Relaxed structures from a DFT study of interstitial H near the interface of amorphous HfO2 on amorphous InGaZn4O7

They can include metastable forms and reference structures, such as a clean host or a free molecule. Learned potentials proposed many of the starting structures, and made any amorphous part.

A periodic cell (Ga11HHf40In11O157Zn44, charge +1), relaxed in r2SCAN:
264
Lattice="11 0 0 0 11 0 0 0 26.5684" pbc="T T T"
O 4.389 8.599 0.113
O 2.948 6.456 0.649
O 10.939 7.108 0.554
In 1.482 2.509 0.849
O 6.763 8.961 0.916
O 9.708 9.487 0.887
Zn 7.331 7.102 1.118
Zn 0.138 10.786 1.057
O 6.169 5.541 1.314
Zn 5.886 1.79 1.441
Zn 2.861 8.36 1.43
O 1.87 9.967 1.407
O 1.282 4.469 1.476
O 5.169 10.971 1.519
In 7.977 10.507 1.586
O 10.856 1.569 2.025
Zn 4.417 6 1.968
Zn 3.321 0.049 2.142
Zn 10.158 7.917 2.186
O 7.791 1.44 2.302
O 2.624 1.848 2.479
Zn 5.531 9.138 2.51
O 5.388 3.243 2.587
O 8.895 4.12 2.676
Zn 6.92 4.359 2.696
Ga 9.293 2.355 2.77
O 8.414 7.247 2.788
O 4.226 7.797 2.858
Zn 1.459 5.168 3.224
O 3.441 5.418 3.613
O 7.041 9.951 3.582
Zn 0.977 1.833 3.718
In 3.726 3.209 3.746
O 0.106 6.505 3.653
O 10.252 9.169 3.916
O 3.985 10.567 3.999
In 9.041 5.7 4.125
Zn 5.781 0.232 4.382
O 1.71 3.519 4.445
Zn 8.199 8.672 4.444
O 9.949 1.871 4.513
O 7.087 4.873 4.625
Ga 3.62 7.051 4.588
O 2.185 8.348 4.574
Zn 10.128 10.935 4.72
Ga 0.397 7.951 4.772
O 5.021 2.053 5.036
O 1.269 0.294 5.093
Ga 2.736 10.027 5.167
Zn 6.359 3.356 5.471
O 8.269 7.191 5.676
O 5.046 7.382 5.702
Zn 1.042 4.68 5.925
O 10.045 4.953 5.867
Zn 9.556 3.059 6.102
Zn 6.521 6.139 6.087
O 8.894 10.398 6.118
O 2.367 6.084 6.279
O 6.006 10.841 6.386
Ga 1.18 1.342 6.645
O 0.085 7.932 6.58
O 7.763 2.417 6.741
Zn 5.365 8.981 6.738
Zn 4.671 1.296 6.772
Ga 7.683 0.5 6.945
O 0.451 2.983 6.933
O 5.352 4.505 6.879
O 3.295 9.494 6.884
In 9.466 6.565 7.326
O 2.85 1.133 7.41
Zn 10.187 9.558 7.367
Zn 3.705 5.29 7.471
Zn 1.986 7.652 7.55
O 0.12 0.276 7.72
O 7.634 5.517 7.979
O 6.35 8.341 8.347
In 6.595 3.644 8.406
O 5.235 2.019 8.505
Ga 2.664 10.454 8.466
Zn 0.634 3.875 8.722
O 10.691 5.568 8.738
O 7.699 0.265 8.763
O 3.502 6.892 8.846
O 9.404 8.387 8.764
O 2.6 4.141 8.886
O 1.481 9.069 8.856
Zn 3.316 2.353 9.2
Ga 0.242 0.917 9.45
Zn 4.634 8.359 9.439
Zn 5.754 0.546 9.625
In 6.732 6.458 9.599
O 4.205 10.254 9.593
O 2.044 0.768 9.843
O 10.657 2.584 9.818
In 7.706 9.341 9.804
O 5.347 4.892 10.038
In 10.952 8.934 10.309
Zn 8.283 1.353 10.435
O 7.368 3.108 10.41
In 3.288 5.506 10.439
O 10.11 10.877 10.408
Ga 10.277 5.91 10.469
O 8.424 6.117 10.881
O 6.05 7.995 10.856
O 4.068 2.096 11.04
O 6.904 0.006 11.119
O 0.524 7.105 11.1
Zn 5.562 3.358 11.343
O 8.927 8.868 11.514
In 3.339 10.977 11.52
Zn 8.406 4.261 11.629
O 10.405 4.535 11.72
Zn 10.757 2.613 11.775
O 1.6 9.779 11.931
O 2.279 4.589 12.064
O 3.718 6.865 12.119
Zn 2.066 7.935 12.183
O 9.074 1.579 12.343
Zn 9.405 10.615 12.256
Zn 2.718 2.663 12.372
Zn 8.299 7.37 12.543
Ga 5.172 7.938 12.567
O 4.716 9.729 12.596
O 1.01 1.796 12.966
Zn 6.39 10.758 12.953
Zn 0.552 5.427 13.063
O 5.144 3.959 13.182
O 6.547 7.027 13.43
O 3.726 0.936 13.457
O 8.155 4.089 13.553
Zn 3.461 5.128 13.603
Zn 1.08 10.84 13.673
O 1.408 7.081 13.79
Ga 8.31 2.28 13.92
O 9.55 6.631 13.863
O 10.229 9.919 13.887
O 6.583 1.548 14.002
Zn 6.458 5.086 13.968
Zn 10.764 8.054 14.342
O 7.184 9.597 14.312
O 2.909 3.211 14.375
O 10.894 4.222 14.612
Zn 4.068 10.257 14.596
Hf 4.747 2.268 14.684
O 4.528 8.214 14.748
O 2.185 9.703 14.878
Hf 1.106 2.662 14.984
O 9.324 1.478 15.252
Hf 9.249 5.225 15.32
O 3.112 5.745 15.443
Hf 2.597 7.706 15.432
Hf 8.842 10.251 15.351
H 6.94 0.864 15.496
O 0.982 0.819 15.597
O 7.242 5.878 15.608
Hf 6.511 7.85 15.552
O 4.708 0.7 16.046
O 5.061 3.764 16.061
O 8.495 8.317 16.103
O 8.169 3.708 16.209
O 0.649 7.95 16.166
O 7.346 0.537 16.347
O 10.232 9.98 16.706
O 1.809 3.297 16.8
Hf 1.321 10.259 16.883
O 5.376 6.584 17.023
O 5.883 9.115 17.046
Hf 3.357 4.633 17.139
O 9.796 5.979 17.085
O 2.912 8.786 17.187
Hf 8.738 2.078 17.31
Hf 6.588 4.731 17.377
Hf 10.139 7.958 17.514
Hf 5.744 0.076 17.703
O 1.969 0.682 18.093
O 10.204 3.476 18.071
Hf 4.456 7.913 18.209
O 10.211 1.006 18.286
O 2.955 6.248 18.318
O 7.243 2.939 18.358
Hf 0.913 2.284 18.512
O 4.874 4.293 18.509
O 7.682 5.848 18.729
O 0.386 9.325 18.68
O 7.582 0.396 18.773
O 8.752 8.667 18.902
O 4.681 9.891 18.997
O 5.099 1.496 19.213
O 2.301 3.819 19.197
Hf 9.556 5.116 19.185
O 0.188 6.728 19.213
Hf 9.374 10.591 19.553
O 5.615 7.425 19.841
Hf 4.171 3.264 20.101
Hf 1.794 5.671 20.089
Hf 7.196 2.026 20.309
Hf 7.653 7.684 20.283
O 8.628 3.66 20.405
Hf 1.107 8.845 20.448
O 0.622 2.012 20.515
O 2.724 7.565 20.629
O 2.395 10.364 20.623
Hf 4.357 10.995 20.599
O 10.929 4.662 20.745
O 8.963 1.137 20.786
O 8.963 6.401 20.94
O 5.886 3.427 21.111
O 10.86 10.38 21.056
O 3.347 1.701 21.201
O 3.53 4.976 21.204
O 8.34 9.526 21.253
O 6.208 0.493 21.374
Hf 9.993 2.747 21.574
Hf 4.686 7.382 21.69
Hf 1.574 0.785 21.88
O 4.709 9.455 21.907
O 10.951 7.971 22.042
O 6.71 7.981 22.154
O 1.382 5.914 22.317
Hf 10.185 5.895 22.487
O 5.734 5.883 22.635
O 7.836 2.53 22.657
Hf 6.619 10.026 22.701
O 1.688 3.175 22.918
Hf 9.911 9.865 22.87
O 10.81 1.153 22.957
Hf 6.525 4.069 22.985
O 1.557 9.71 23.014
Hf 2.894 4.62 23.144
O 10.277 3.94 23.212
O 8.257 5.481 23.45
O 3.56 7.305 23.37
Hf 1.526 7.685 23.47
O 8.293 10.888 23.544
O 4.597 3.477 23.625
O 2.373 0.959 23.802
O 8.84 8.262 23.772
Hf 7.102 7.08 24.104
O 5.721 0.604 24.21
Hf 0.497 2.46 24.515
O 10.937 6.72 24.475
O 6.076 8.899 24.494
Hf 7.739 1.494 24.651
O 2.426 5.671 24.837
O 10.751 9.696 24.777
Hf 4.061 1.873 24.859
Zn 9.114 4.142 24.913
O 7.162 3.565 24.972
Hf 1.831 10.416 25.036
O 9.521 2.093 25.125
O 5.592 6.103 25.247
O 2.122 8.393 25.29
Hf 3.897 7.137 25.47
O 2.378 2.924 25.562
O 10.96 4.11 25.742
Hf 9.838 8.099 25.657
O 3.665 0.02 25.775
O 8.174 7.006 25.914
O 0.807 0.89 26.056
Hf 5.557 10.17 26.062
O 7.283 0.369 26.304
Zn 5.898 4.392 26.275
O 5.093 2.598 26.388
Hf 1.079 5.636 26.411

A periodic cell (Ga11HHf40In11O157Zn44, net moment 1 μB), relaxed in r2SCAN:
264
Lattice="11 0 0 0 11 0 0 0 26.5684" pbc="T T T"
O 4.38 8.613 0.118
O 10.936 7.12 0.549
O 2.944 6.465 0.652
In 1.485 2.521 0.849
O 6.753 8.975 0.927
O 9.706 9.5 0.876
Zn 7.332 7.12 1.129
Zn 0.133 10.801 1.064
O 6.172 5.556 1.308
Zn 5.893 1.802 1.446
O 1.876 9.979 1.356
O 1.279 4.48 1.467
Zn 2.867 8.367 1.46
O 5.172 10.986 1.52
In 7.979 10.511 1.601
O 10.856 1.581 2.014
Zn 4.422 6.003 1.974
Zn 3.319 0.056 2.13
Zn 10.157 7.924 2.186
O 7.792 1.451 2.3
O 2.629 1.853 2.468
Zn 5.53 9.143 2.543
O 5.383 3.262 2.567
O 8.897 4.132 2.659
Zn 6.921 4.369 2.695
Ga 9.294 2.368 2.77
O 8.414 7.261 2.784
O 4.228 7.794 2.86
Zn 1.459 5.172 3.219
O 3.443 5.412 3.597
O 0.106 6.512 3.631
O 7.048 9.961 3.585
Zn 0.98 1.839 3.712
In 3.733 3.213 3.748
O 10.268 9.176 3.891
O 3.997 10.56 3.976
In 9.042 5.711 4.117
Zn 5.788 0.254 4.373
O 1.709 3.524 4.426
O 9.956 1.875 4.504
O 2.192 8.349 4.539
Zn 8.216 8.705 4.48
O 7.091 4.878 4.616
Ga 3.61 7.026 4.608
Zn 10.153 10.939 4.708
Ga 0.407 7.954 4.753
O 5.032 2.058 5.025
O 1.28 0.292 5.071
Ga 2.747 10.021 5.148
Zn 6.38 3.356 5.476
O 8.285 7.193 5.67
O 5.066 7.374 5.679
Zn 1.056 4.684 5.909
O 10.062 4.956 5.851
Zn 9.572 3.064 6.1
Zn 6.536 6.135 6.095
O 8.905 10.362 6.083
O 2.405 6.087 6.237
O 6.014 10.843 6.372
Ga 1.196 1.344 6.626
O 0.113 7.925 6.562
O 7.779 2.405 6.722
Zn 5.387 8.976 6.704
Zn 4.686 1.31 6.768
Ga 7.706 0.488 6.908
O 0.471 2.987 6.916
O 5.367 4.486 6.887
O 3.305 9.473 6.86
In 9.486 6.558 7.317
O 2.863 1.114 7.389
Zn 10.218 9.552 7.351
Zn 3.715 5.27 7.464
Zn 2.006 7.652 7.527
O 0.121 0.283 7.695
O 7.66 5.494 7.958
O 6.376 8.323 8.306
In 6.619 3.614 8.408
Ga 2.68 10.446 8.438
O 5.232 1.999 8.524
O 7.729 0.252 8.725
Zn 0.659 3.87 8.705
O 10.721 5.565 8.728
O 9.44 8.374 8.743
O 3.503 6.877 8.821
O 1.491 9.07 8.835
O 2.623 4.125 8.883
Zn 3.338 2.34 9.22
Ga 0.256 0.913 9.43
Zn 4.657 8.338 9.375
Zn 5.786 0.483 9.562
In 6.745 6.423 9.576
O 4.215 10.229 9.57
O 2.063 0.762 9.828
O 10.684 2.584 9.8
In 7.743 9.312 9.761
O 5.351 4.875 10.075
In 10.978 8.921 10.3
Zn 8.277 1.324 10.415
O 7.369 3.088 10.425
In 3.295 5.505 10.43
O 10.135 10.864 10.389
Ga 10.294 5.895 10.457
O 6.056 7.971 10.808
O 8.44 6.108 10.873
O 4.049 2.093 11.103
O 0.541 7.088 11.104
O 6.922 10.938 11.062
Zn 5.57 3.338 11.374
O 8.956 8.855 11.493
In 3.343 10.936 11.491
Zn 8.414 4.251 11.62
O 10.407 4.532 11.724
Zn 10.732 2.602 11.753
O 1.603 9.761 11.933
O 2.261 4.616 12.07
O 3.724 6.84 12.136
Zn 2.076 7.918 12.188
Zn 9.448 10.599 12.244
O 9.079 1.561 12.297
Zn 2.624 2.693 12.301
Zn 8.334 7.369 12.52
Ga 5.195 7.907 12.489
O 4.732 9.688 12.585
Zn 6.434 10.688 12.896
O 0.985 1.803 12.96
Zn 0.556 5.44 13.052
O 5.158 3.971 13.253
O 6.564 7.039 13.398
O 3.634 0.805 13.473
O 8.183 4.079 13.564
Zn 3.469 5.101 13.613
O 6.532 1.551 13.707
Zn 1.078 10.836 13.678
Ga 8.256 2.24 13.847
O 1.402 7.086 13.803
Zn 6.516 5.113 13.91
O 9.542 6.658 13.89
O 10.218 9.956 13.899
O 2.935 3.164 14.325
Zn 10.756 8.104 14.348
O 7.176 9.576 14.312
Hf 4.742 2.102 14.497
O 10.933 4.261 14.636
Zn 4.085 10.165 14.596
O 4.519 8.181 14.792
O 2.174 9.678 14.896
Hf 1.127 2.672 14.971
O 9.304 1.552 15.201
Hf 9.274 5.231 15.321
Hf 2.577 7.677 15.443
Hf 8.77 10.316 15.397
O 3.135 5.706 15.482
Hf 6.524 7.861 15.51
O 0.992 0.833 15.587
O 7.226 5.891 15.599
O 4.788 0.702 16.006
O 8.473 8.344 16.137
O 5.02 3.509 16.167
O 0.649 7.903 16.183
O 8.156 3.786 16.26
O 7.538 0.463 16.547
O 10.265 9.979 16.657
O 1.801 3.311 16.801
H 5.131 2.873 16.894
Hf 1.321 10.258 16.87
O 5.889 9.099 17.027
O 9.772 6.01 17.1
O 5.384 6.554 17.055
Hf 8.702 2.09 17.242
Hf 3.276 4.689 17.239
O 2.914 8.78 17.198
Hf 6.652 4.842 17.445
Hf 10.111 8.001 17.499
Hf 5.85 0.065 17.66
O 1.932 0.693 18.086
O 10.229 3.52 18.081
Hf 4.486 7.96 18.195
O 10.144 1.034 18.289
O 7.211 2.909 18.347
O 2.928 6.292 18.369
Hf 0.884 2.296 18.512
O 4.869 4.3 18.487
O 0.382 9.336 18.666
O 7.698 5.87 18.77
O 8.754 8.684 18.934
O 7.484 0.335 19.008
O 4.727 9.898 18.982
O 5.052 1.522 19.17
O 2.296 3.85 19.189
Hf 9.602 5.135 19.197
O 0.189 6.739 19.247
Hf 9.337 10.626 19.585
O 5.621 7.439 19.85
Hf 4.174 3.26 20.106
Hf 1.779 5.687 20.148
Hf 7.206 2.031 20.335
Hf 7.658 7.724 20.331
O 8.643 3.671 20.397
Hf 1.09 8.86 20.436
O 0.623 2.021 20.514
Hf 4.353 0.014 20.56
O 2.392 10.377 20.606
O 2.696 7.579 20.695
O 8.976 1.157 20.847
O 10.94 4.672 20.762
O 8.957 6.422 20.971
O 5.881 3.454 21.105
O 10.857 10.389 21.066
O 3.338 1.717 21.197
O 3.519 4.973 21.22
O 8.334 9.549 21.29
O 6.149 0.557 21.425
Hf 10.007 2.774 21.582
Hf 4.68 7.405 21.694
Hf 1.576 0.787 21.887
O 4.698 9.477 21.889
O 10.954 7.989 22.047
O 6.694 8.02 22.181
O 1.376 5.917 22.342
Hf 10.169 5.929 22.529
O 5.742 5.904 22.622
O 7.823 2.556 22.666
Hf 6.578 10.074 22.728
O 1.672 3.178 22.913
Hf 9.894 9.886 22.875
O 10.812 1.166 22.964
Hf 6.518 4.089 22.993
O 1.579 9.732 23.02
O 10.268 3.965 23.222
Hf 2.885 4.616 23.159
O 3.572 7.324 23.384
O 8.25 5.499 23.474
Hf 1.54 7.709 23.458
O 4.595 3.485 23.626
O 8.278 10.904 23.561
O 2.373 0.971 23.81
O 8.851 8.262 23.77
Hf 7.094 7.106 24.113
O 5.718 0.611 24.222
Hf 0.495 2.467 24.521
O 10.943 6.739 24.474
O 6.071 8.922 24.509
Hf 7.732 1.512 24.669
O 2.431 5.679 24.842
O 10.75 9.714 24.774
Hf 4.059 1.881 24.865
Zn 9.11 4.153 24.927
O 7.16 3.582 24.983
O 9.518 2.106 25.13
Hf 1.832 10.425 25.051
O 5.588 6.113 25.241
O 2.115 8.399 25.288
Hf 3.893 7.148 25.482
O 2.38 2.943 25.555
O 10.96 4.123 25.74
Hf 9.84 8.119 25.662
O 3.665 0.037 25.783
O 8.168 7.039 25.919
O 0.805 0.908 26.052
Hf 5.555 10.183 26.088
O 7.287 0.381 26.313
Zn 5.897 4.404 26.287
O 5.097 2.604 26.384
Hf 1.08 5.651 26.412

A periodic cell (Ga11HHf40In11O157Zn44, charge -1), relaxed in r2SCAN:
264
Lattice="11 0 0 0 11 0 0 0 26.5684" pbc="T T T"
O 4.366 8.607 0.109
O 2.938 6.465 0.633
O 10.936 7.123 0.552
In 1.466 2.521 0.84
O 6.758 8.959 0.899
O 9.704 9.503 0.868
Zn 0.147 10.785 1.048
Zn 7.341 7.105 1.1
O 6.169 5.556 1.338
Zn 5.91 1.772 1.402
Zn 2.84 8.361 1.414
O 1.284 4.484 1.464
O 1.838 9.954 1.514
O 5.153 10.963 1.535
In 7.972 10.499 1.584
Zn 4.408 6.025 1.949
O 10.858 1.575 2.021
Zn 3.312 0.048 2.155
Zn 10.16 7.931 2.171
O 7.801 1.422 2.34
O 2.623 1.858 2.465
Zn 5.525 9.13 2.49
O 5.41 3.215 2.571
O 8.898 4.115 2.679
Zn 6.92 4.356 2.701
Ga 9.3 2.351 2.782
O 8.423 7.249 2.778
O 4.216 7.803 2.86
Zn 1.472 5.169 3.211
O 3.455 5.413 3.599
O 7.037 9.933 3.573
Zn 0.989 1.833 3.713
In 3.744 3.206 3.726
O 0.115 6.498 3.651
O 10.256 9.166 3.908
O 3.981 10.588 4.016
In 9.045 5.705 4.12
Zn 5.79 0.23 4.366
O 1.726 3.52 4.434
O 9.97 1.87 4.518
Zn 8.206 8.681 4.455
O 7.094 4.872 4.625
Ga 3.622 7.041 4.593
O 2.19 8.346 4.575
Zn 10.144 10.931 4.726
Ga 0.402 7.948 4.763
O 5.035 2.057 5.028
O 1.267 0.287 5.091
Ga 2.739 10.022 5.173
Zn 6.377 3.351 5.481
O 8.278 7.188 5.671
O 5.059 7.378 5.694
Zn 1.053 4.684 5.912
O 10.053 4.954 5.862
Zn 9.57 3.06 6.109
Zn 6.531 6.136 6.101
O 8.899 10.379 6.107
O 2.389 6.086 6.255
O 6.018 10.831 6.368
Ga 1.187 1.342 6.642
O 0.093 7.927 6.57
O 7.78 2.409 6.729
Zn 5.37 8.972 6.749
Zn 4.684 1.283 6.758
Ga 7.693 0.489 6.943
O 0.472 2.992 6.919
O 5.366 4.503 6.873
O 3.303 9.473 6.883
In 9.471 6.57 7.334
O 2.861 1.108 7.384
Zn 10.212 9.561 7.38
Zn 3.718 5.289 7.466
Zn 2 7.657 7.545
O 0.087 0.312 7.706
O 7.639 5.523 7.98
O 6.351 8.325 8.346
In 6.594 3.648 8.422
O 5.252 2.006 8.48
Ga 2.677 10.447 8.468
Zn 0.667 3.873 8.717
O 10.696 5.549 8.729
O 9.406 8.381 8.747
O 7.705 0.259 8.753
O 2.63 4.124 8.848
O 3.496 6.886 8.835
O 1.446 9.094 8.816
Zn 3.34 2.344 9.203
Ga 0.25 0.924 9.449
Zn 4.645 8.336 9.466
In 6.759 6.447 9.633
O 4.212 10.235 9.583
Zn 5.746 0.563 9.659
O 2.057 0.775 9.82
O 10.692 2.599 9.819
In 7.703 9.332 9.803
O 5.371 4.868 10.012
In 10.954 8.937 10.326
Zn 8.288 1.339 10.443
O 7.395 3.105 10.405
In 3.312 5.482 10.432
O 10.109 10.879 10.388
Ga 10.3 5.888 10.468
O 8.451 6.095 10.893
O 6.053 7.982 10.867
O 4.141 2.038 11.008
O 0.545 7.098 11.059
O 6.923 10.973 11.105
Zn 5.602 3.335 11.372
O 8.945 8.841 11.488
In 3.355 10.96 11.527
Zn 8.423 4.248 11.675
O 10.43 4.542 11.745
Zn 10.774 2.621 11.783
O 1.621 9.768 11.888
O 2.336 4.524 12.015
O 3.729 6.869 12.067
Zn 2.08 7.924 12.156
Zn 9.402 10.609 12.25
O 9.088 1.584 12.328
Zn 2.784 2.626 12.382
Zn 8.352 7.368 12.582
Ga 5.167 7.923 12.619
O 4.743 9.731 12.584
O 1.029 1.798 12.95
Zn 6.407 10.752 12.967
O 5.148 3.987 13.152
Zn 0.379 5.523 13.171
O 6.584 6.995 13.408
O 3.69 0.927 13.452
O 8.166 4.064 13.584
Zn 3.461 5.106 13.564
Zn 1.068 10.837 13.681
O 6.515 1.585 13.781
O 1.411 7.112 13.756
O 10.278 9.919 13.803
Ga 8.25 2.24 13.908
O 9.611 6.601 13.902
Zn 6.483 5.061 13.975
O 7.255 9.542 14.256
O 2.963 3.191 14.383
Zn 10.78 8.098 14.432
Zn 4.056 10.207 14.587
Hf 4.807 2.227 14.701
O 10.869 4.224 14.679
O 4.529 8.168 14.668
Hf 1.141 2.693 14.943
O 2.14 9.669 14.9
O 9.154 1.425 15.272
O 3.115 5.728 15.386
Hf 8.857 10.2 15.38
Hf 9.269 5.245 15.481
Hf 2.551 7.661 15.451
Hf 6.552 7.84 15.519
O 0.979 0.877 15.592
O 7.264 5.869 15.611
O 4.74 0.608 15.961
O 5.067 3.817 16.01
O 8.536 8.222 16.114
O 0.669 7.53 16.205
O 8.173 3.73 16.29
O 10.482 9.74 16.444
O 7.742 0.006 16.763
O 1.776 3.369 16.77
O 5.856 9.101 16.941
Hf 1.399 10.348 16.916
H 6.561 1.982 17.038
O 5.365 6.585 16.983
Hf 3.36 4.657 17.104
O 2.894 8.822 17.19
Hf 8.552 1.97 17.341
O 9.751 5.933 17.303
Hf 6.548 4.759 17.358
Hf 5.918 0.176 17.592
Hf 10.222 7.949 17.567
O 2.059 0.793 18.06
Hf 4.519 8.011 18.136
O 10.213 0.924 18.159
O 10.155 3.388 18.207
O 2.965 6.27 18.264
Hf 0.916 2.347 18.454
O 4.881 4.285 18.472
O 0.377 9.506 18.644
O 7.595 3.4 18.709
O 7.532 6.035 18.747
O 8.778 8.795 18.892
O 4.833 9.967 18.924
O 7.623 0.716 18.992
O 5.134 1.582 19.23
O 2.326 3.84 19.153
Hf 9.142 4.838 19.254
O 0.434 7.083 19.339
Hf 9.419 10.701 19.571
O 5.574 7.504 19.821
Hf 1.823 5.731 20.016
Hf 4.184 3.254 20.07
Hf 7.641 7.727 20.186
Hf 1.092 8.808 20.38
Hf 4.413 0.024 20.521
O 0.773 1.97 20.453
Hf 7.257 2.118 20.545
O 2.456 10.347 20.544
O 10.919 4.71 20.614
O 2.755 7.583 20.666
O 8.981 6.457 20.827
O 9.116 1.286 20.872
O 8.609 3.783 20.943
O 5.848 3.545 21.134
O 10.893 10.384 21.053
O 3.398 1.693 21.23
O 3.497 4.994 21.188
O 8.35 9.618 21.284
O 6.222 0.503 21.394
Hf 10.285 2.795 21.564
Hf 4.67 7.444 21.673
Hf 1.662 0.71 21.852
O 4.727 9.493 21.893
O 6.739 7.998 22.105
O 10.914 8.01 22.072
O 1.332 5.933 22.299
Hf 10.154 5.904 22.387
O 5.686 5.95 22.672
Hf 6.633 10.028 22.689
O 7.488 2.388 22.774
Hf 9.877 9.902 22.836
O 10.877 1.172 22.934
O 1.632 3.2 22.865
Hf 6.488 4.128 23.017
O 1.637 9.728 22.994
Hf 2.86 4.646 23.096
O 10.29 3.973 23.227
O 8.243 5.519 23.401
O 3.528 7.336 23.363
Hf 1.493 7.701 23.455
O 8.278 10.896 23.608
O 4.561 3.523 23.655
O 2.397 0.987 23.796
O 8.808 8.3 23.779
Hf 7.091 7.105 24.078
O 5.675 0.584 24.271
Hf 0.494 2.468 24.511
O 10.921 6.723 24.484
O 6.038 8.896 24.483
Hf 7.691 1.528 24.669
O 10.773 9.688 24.731
O 2.415 5.682 24.817
Hf 4.056 1.887 24.857
Zn 9.123 4.181 24.906
O 7.2 3.643 25.02
Hf 1.83 10.426 24.999
O 9.512 2.1 25.07
O 5.588 6.125 25.265
O 2.103 8.409 25.291
Hf 3.886 7.152 25.44
O 2.359 2.935 25.557
Hf 9.835 8.105 25.626
O 3.627 0.042 25.818
O 10.947 4.109 25.764
O 8.177 7.002 25.898
O 0.799 0.884 26.048
Hf 5.527 10.182 26.053
Zn 5.901 4.422 26.291
O 7.223 0.415 26.359
O 5.1 2.623 26.379
Hf 1.069 5.654 26.387
